Relaxed crystal structures

Ta3Te5 (P63/mmc), relaxed in r2SCAN+rVV10:
{"group": "P6_3/mmc", "cell": {"a": 3.656, "c": 35.532}, "sites": [["Ta", "2a", 0, 0, 0], ["Ta", "4e", 0, 0, 0.1978], ["Te", "2c", "1/3", "2/3", 0.25], ["Te", "4f", "1/3", "2/3", 0.0511], ["Te", "4f", "1/3", "2/3", 0.6469]]}

Ta3Te5 (C2/m), relaxed in r2SCAN+rVV10:
{"group": "C2/m", "cell": {"a": 14.604, "b": 3.582, "c": 18.244, "beta": 116.72}, "sites": [["Ta", "4i", 0.0361, 0, 0.0908], ["Ta", "4i", 0.1064, 0.5, 0.2656], ["Ta", "4i", 0.1776, 0, 0.4319], ["Te", "4i", 0.1242, 0.5, 0.0149], ["Te", "4i", 0.2221, 0, 0.2209], ["Te", "4i", -0.0589, 0, 0.1877], ["Te", "4i", 0.3075, 0.5, 0.4087], ["Te", "4i", 0.0172, 0.5, 0.377]]}

Ta3Te5 (C2/m), relaxed in r2SCAN+rVV10:
{"group": "C2/m", "cell": {"a": 20.18, "b": 3.556, "c": 36.45, "beta": 102.18}, "sites": [["Ta", "4i", 0.071, 0, -0.0047], ["Ta", "4i", 0.1894, 0.5, -0.0137], ["Ta", "4i", 0.1318, 0.5, 0.2015], ["Ta", "4i", -0.0109, 0.5, 0.2107], ["Ta", "4i", 0.2505, 0, 0.1935], ["Ta", "4i", -0.1293, 0, 0.2193], ["Ta", "4i", 0.2981, 0.5, 0.4052], ["Ta", "4i", 0.1539, 0, 0.4037], ["Ta", "4i", 0.4413, 0, 0.4072], ["Te", "4i", 0.0282, 0.5, 0.0482], ["Te", "4i", 0.1941, 0, 0.0459], ["Te", "4i", 0.1248, 0, -0.0686], ["Te", "4i", 0.0883, 0, 0.2539], ["Te", "4i", 0.0326, 0, 0.1578], ["Te", "4i", 0.2544, 0.5, 0.2531], ["Te", "4i", -0.1339, 0.5, 0.1597], ["Te", "4i", 0.1865, 0.5, 0.1381], ["Te", "4i", -0.0645, 0.5, 0.2745], ["Te", "4i", 0.2653, 0, 0.4585], ["Te", "4i", 0.3304, 0, 0.3514], ["Te", "4i", 0.0877, 0.5, 0.4447], ["Te", "4i", 0.5071, 0.5, 0.3656], ["Te", "4i", 0.4224, 0.5, 0.4611], ["Te", "4i", 0.1723, 0.5, 0.3496]]}

Ta3Te5 (C2/m), relaxed in r2SCAN+rVV10:
{"group": "C2/m", "cell": {"a": 14.568, "b": 3.543, "c": 17.32, "beta": 108.76}, "sites": [["Ta", "4i", 0.0157, 0, 0.09], ["Ta", "4i", 0.0378, 0.5, 0.2418], ["Ta", "4i", 0.1485, 0, 0.384], ["Te", "4i", 0.1232, 0.5, 0.0192], ["Te", "4i", 0.1801, 0, 0.2297], ["Te", "4i", -0.1145, 0, 0.1769], ["Te", "4i", 0.0047, 0.5, 0.3906], ["Te", "4i", 0.3077, 0.5, 0.4399]]}

Ta3Te5 (C2/m), relaxed in r2SCAN+rVV10:
{"group": "C2/m", "cell": {"a": 14.734, "b": 3.558, "c": 65.204, "beta": 95.8}, "sites": [["Ta", "4i", 0.287, 0.5, 0.0177], ["Ta", "4i", 0.2733, 0, 0.0561], ["Ta", "4i", 0.2611, 0, 0.1017], ["Ta", "4i", 0.2471, 0.5, 0.1401], ["Ta", "4i", 0.3206, 0, 0.1755], ["Ta", "4i", 0.3061, 0.5, 0.2138], ["Ta", "4i", 0.2927, 0.5, 0.2594], ["Ta", "4i", 0.2783, 0, 0.2979], ["Ta", "4i", 0.3521, 0.5, 0.3332], ["Ta", "4i", 0.4984, 0, 0.3913], ["Ta", "4i", 0.5865, 0.5, 0.4315], ["Ta", "4i", 0.6749, 0, 0.4711], ["Te", "4i", 0.3844, 0.5, 0.0832], ["Te", "4i", 0.1501, 0.5, 0.0745], ["Te", "4i", 0.3899, 0, 0.1359], ["Te", "4i", 0.1443, 0, 0.0219], ["Te", "4i", 0.1118, 0, 0.1244], ["Te", "4i", 0.4225, 0, 0.0333], ["Te", "4i", 0.1825, 0, 0.2322], ["Te", "4i", 0.1776, 0.5, 0.1796], ["Te", "4i", 0.4559, 0.5, 0.1912], ["Te", "4i", 0.4166, 0, 0.2411], ["Te", "4i", 0.4213, 0.5, 0.294], ["Te", "4i", 0.1434, 0.5, 0.2821], ["Te", "4i", 0.2091, 0, 0.336], ["Te", "4i", 0.4952, 0, 0.3467], ["Te", "4i", 0.7345, 0, 0.4339], ["Te", "4i", 0.4385, 0, 0.4286], ["Te", "4i", 0.8178, 0.5, 0.4841], ["Te", "4i", 0.3554, 0.5, 0.3781], ["Te", "4i", 0.638, 0.5, 0.39], ["Te", "4i", 0.5353, 0.5, 0.4729]]}

Ta3Te5 (C2/m), relaxed in r2SCAN+rVV10:
{"group": "C2/m", "cell": {"a": 14.824, "b": 3.569, "c": 64.511, "beta": 96.18}, "sites": [["Ta", "2a", 0, 0, 0], ["Ta", "4i", 0.0859, 0.5, 0.0388], ["Ta", "4i", 0.077, 0, 0.0786], ["Ta", "4i", 0.0615, 0, 0.1236], ["Ta", "4i", 0.0525, 0.5, 0.1634], ["Ta", "4i", 0.1377, 0, 0.2018], ["Ta", "4i", 0.2247, 0.5, 0.2412], ["Ta", "4i", 0.2154, 0, 0.2808], ["Ta", "4i", 0.2001, 0, 0.3262], ["Ta", "4i", 0.1863, 0.5, 0.3653], ["Ta", "4i", 0.261, 0, 0.4011], ["Ta", "4i", 0.4101, 0.5, 0.4595], ["Ta", "2d", 0.5, 0, 0.5], ["Te", "4i", 0.1864, 0.5, 0.1059], ["Te", "4i", -0.0479, 0.5, 0.0962], ["Te", "4i", 0.1922, 0, 0.1589], ["Te", "4i", -0.0537, 0, 0.0432], ["Te", "4i", -0.082, 0, 0.1477], ["Te", "4i", 0.2203, 0, 0.0545], ["Te", "4i", -0.0105, 0.5, 0.2007], ["Te", "4i", 0.1487, 0.5, 0.0016], ["Te", "4i", 0.3245, 0.5, 0.308], ["Te", "4i", 0.0909, 0.5, 0.2983], ["Te", "4i", 0.0849, 0, 0.2453], ["Te", "4i", 0.3284, 0, 0.3614], ["Te", "4i", 0.3592, 0, 0.2567], ["Te", "4i", 0.0523, 0, 0.3491], ["Te", "4i", 0.2868, 0.5, 0.2039], ["Te", "4i", 0.1193, 0.5, 0.4039], ["Te", "4i", 0.4043, 0.5, 0.4144], ["Te", "4i", 0.3528, 0.5, 0.4973], ["Te", "4i", 0.2673, 0, 0.4464], ["Te", "4i", 0.5489, 0, 0.4581]]}

Ta3Te5 (C2/m), relaxed in r2SCAN+rVV10:
{"group": "C2/m", "cell": {"a": 15.365, "b": 3.621, "c": 14.804, "beta": 92.11}, "sites": [["Ta", "2a", 0, 0, 0], ["Ta", "4i", 0.071, 0.5, 0.1744], ["Ta", "4i", 0.2137, 0, 0.4301], ["Ta", "2c", 0, 0, 0.5], ["Te", "4i", 0.1412, 0.5, 0.0131], ["Te", "4i", 0.0623, 0, -0.1795], ["Te", "4i", 0.2046, 0, 0.2312], ["Te", "4i", 0.3455, 0.5, 0.3959], ["Te", "4i", 0.4302, 0, 0.623]]}

Ta3Te5 (P21/m), relaxed in r2SCAN+rVV10:
{"group": "P2_1/m", "cell": {"a": 14.523, "b": 3.667, "c": 15.428, "beta": 92.11}, "sites": [["Ta", "2e", 0.1257, 0.25, 0.0651], ["Ta", "2e", 0.2624, 0.75, 0.1483], ["Ta", "2e", 0.5321, 0.25, 0.2634], ["Ta", "2e", 0.6934, 0.75, 0.3437], ["Ta", "2e", 0.871, 0.25, 0.4404], ["Ta", "2e", 0.4274, 0.75, -0.0267], ["Te", "2e", 0.2256, 0.75, -0.0298], ["Te", "2e", 0.4076, 0.25, 0.1114], ["Te", "2e", 0.1646, 0.25, 0.2425], ["Te", "2e", -0.0185, 0.75, 0.0994], ["Te", "2e", 0.6299, 0.75, 0.1683], ["Te", "2e", 0.8232, 0.25, 0.2726], ["Te", "2e", 0.0122, 0.75, 0.402], ["Te", "2e", 0.39, 0.75, 0.3034], ["Te", "2e", 0.583, 0.25, 0.4312], ["Te", "2e", 0.7668, 0.75, 0.5242]]}

Ta3Te5 (P21/m), relaxed in r2SCAN+rVV10:
{"group": "P2_1/m", "cell": {"a": 13.435, "b": 3.53, "c": 10.581, "beta": 112.54}, "sites": [["Ta", "2e", -0.0841, 0.75, 0.0125], ["Ta", "2e", -0.403, 0.25, 0.0237], ["Ta", "2e", -0.0065, 0.75, 0.3763], ["Te", "2e", 0.1231, 0.75, 0.2063], ["Te", "2e", -0.1564, 0.25, 0.1765], ["Te", "2e", -0.159, 0.75, 0.487], ["Te", "2e", -0.4154, 0.75, 0.2181], ["Te", "2e", -0.3207, 0.75, -0.1238]]}

Ta3Te5 (C2/m), relaxed in r2SCAN+rVV10:
{"group": "C2/m", "cell": {"a": 14.583, "b": 3.535, "c": 34.557, "beta": 108.26}, "sites": [["Ta", "4i", 0.3041, 0.5, 0.0351], ["Ta", "4i", 0.3272, 0, 0.1107], ["Ta", "4i", 0.3591, 0, 0.201], ["Ta", "4i", 0.3813, 0.5, 0.277], ["Ta", "4i", 0.491, 0, 0.3476], ["Ta", "4i", 0.6949, 0.5, 0.4639], ["Te", "4i", 0.4663, 0.5, 0.1652], ["Te", "4i", 0.2206, 0.5, 0.1471], ["Te", "4i", 0.5233, 0, 0.2704], ["Te", "4i", 0.1632, 0, 0.0427], ["Te", "4i", 0.2294, 0, 0.2452], ["Te", "4i", 0.4567, 0, 0.0667], ["Te", "4i", 0.3474, 0.5, 0.3517], ["Te", "4i", 0.6496, 0.5, 0.3756], ["Te", "4i", 0.5363, 0, 0.4358], ["Te", "4i", 0.8401, 0, 0.462]]}

Ta3Te5 (P21/m), relaxed in r2SCAN:
{"group": "P2_1/m", "cell": {"a": 13.524, "b": 3.561, "c": 10.668, "beta": 112.43}, "sites": [["Ta", "2e", -0.0839, 0.75, 0.012], ["Ta", "2e", -0.4032, 0.25, 0.0225], ["Ta", "2e", -0.0061, 0.75, 0.3762], ["Te", "2e", 0.1216, 0.75, 0.2043], ["Te", "2e", -0.1543, 0.25, 0.1771], ["Te", "2e", -0.157, 0.75, 0.4875], ["Te", "2e", -0.4147, 0.75, 0.2148], ["Te", "2e", -0.3195, 0.75, -0.1205]]}

Ta3Te5 (C2/m), relaxed in r2SCAN:
{"group": "C2/m", "cell": {"a": 15.183, "b": 3.576, "c": 65.738, "beta": 96.12}, "sites": [["Ta", "4i", 0.287, 0.5, 0.0176], ["Ta", "4i", 0.2765, 0, 0.0559], ["Ta", "4i", 0.2668, 0, 0.1015], ["Ta", "4i", 0.2559, 0.5, 0.1398], ["Ta", "4i", 0.3294, 0, 0.175], ["Ta", "4i", 0.318, 0.5, 0.2133], ["Ta", "4i", 0.3067, 0.5, 0.2588], ["Ta", "4i", 0.2947, 0, 0.2972], ["Ta", "4i", 0.3685, 0.5, 0.3326], ["Ta", "4i", 0.5084, 0, 0.3906], ["Ta", "4i", 0.5936, 0.5, 0.4312], ["Ta", "4i", 0.6785, 0, 0.471], ["Te", "4i", 0.3852, 0.5, 0.0829], ["Te", "4i", 0.1581, 0.5, 0.0745], ["Te", "4i", 0.3938, 0, 0.1353], ["Te", "4i", 0.1492, 0, 0.0222], ["Te", "4i", 0.1237, 0, 0.1245], ["Te", "4i", 0.4193, 0, 0.0329], ["Te", "4i", 0.1991, 0, 0.2318], ["Te", "4i", 0.1913, 0.5, 0.1795], ["Te", "4i", 0.4615, 0.5, 0.1904], ["Te", "4i", 0.4259, 0, 0.2405], ["Te", "4i", 0.4329, 0.5, 0.2933], ["Te", "4i", 0.1633, 0.5, 0.2817], ["Te", "4i", 0.2297, 0, 0.3353], ["Te", "4i", 0.5073, 0, 0.3461], ["Te", "4i", 0.7379, 0, 0.4342], ["Te", "4i", 0.4495, 0, 0.4275], ["Te", "4i", 0.8168, 0.5, 0.4843], ["Te", "4i", 0.3698, 0.5, 0.3772], ["Te", "4i", 0.6446, 0.5, 0.3901], ["Te", "4i", 0.5423, 0.5, 0.4721]]}

Ta3Te5 (P21/m), relaxed in r2SCAN+rVV10:
{"group": "P2_1/m", "cell": {"a": 15.719, "b": 3.555, "c": 16.906, "beta": 117.28}, "sites": [["Ta", "2e", 0.0731, 0.25, 0.504], ["Ta", "2e", 0.0817, 0.25, 0.0558], ["Ta", "2e", 0.234, 0.25, 0.7243], ["Ta", "2e", 0.6162, 0.25, 0.1284], ["Ta", "2e", 0.6374, 0.25, 0.6004], ["Ta", "2e", 0.7923, 0.25, 0.7835], ["Te", "2e", 0.0198, 0.25, 0.638], ["Te", "2e", 0.2035, 0.25, 0.3527], ["Te", "2e", 0.3704, 0.25, 0.2702], ["Te", "2e", 0.4099, 0.25, 0.0116], ["Te", "2e", 0.4292, 0.25, 0.7721], ["Te", "2e", 0.4327, 0.25, 0.5448], ["Te", "2e", 0.7707, 0.25, 0.412], ["Te", "2e", 0.7793, 0.25, 0.9408], ["Te", "2e", 0.8053, 0.25, 0.1705], ["Te", "2e", 0.9917, 0.25, 0.863]]}

Ta3Te5 (P21/m), no spin, relaxed in r2SCAN+rVV10:
{"group": "P2_1/m", "cell": {"a": 11.732, "b": 3.509, "c": 10.753, "beta": 97.86}, "sites": [["Ta", "2e", 0.1447, 0.25, -0.0788], ["Ta", "2e", 0.2901, 0.25, -0.2851], ["Ta", "2e", 0.4106, 0.75, -0.4592], ["Te", "2e", 0.1075, 0.75, 0.1166], ["Te", "2e", 0.3381, 0.75, -0.0698], ["Te", "2e", 0.0936, 0.75, -0.2914], ["Te", "2e", 0.2309, 0.25, -0.5431], ["Te", "2e", 0.5287, 0.25, -0.2852]]}
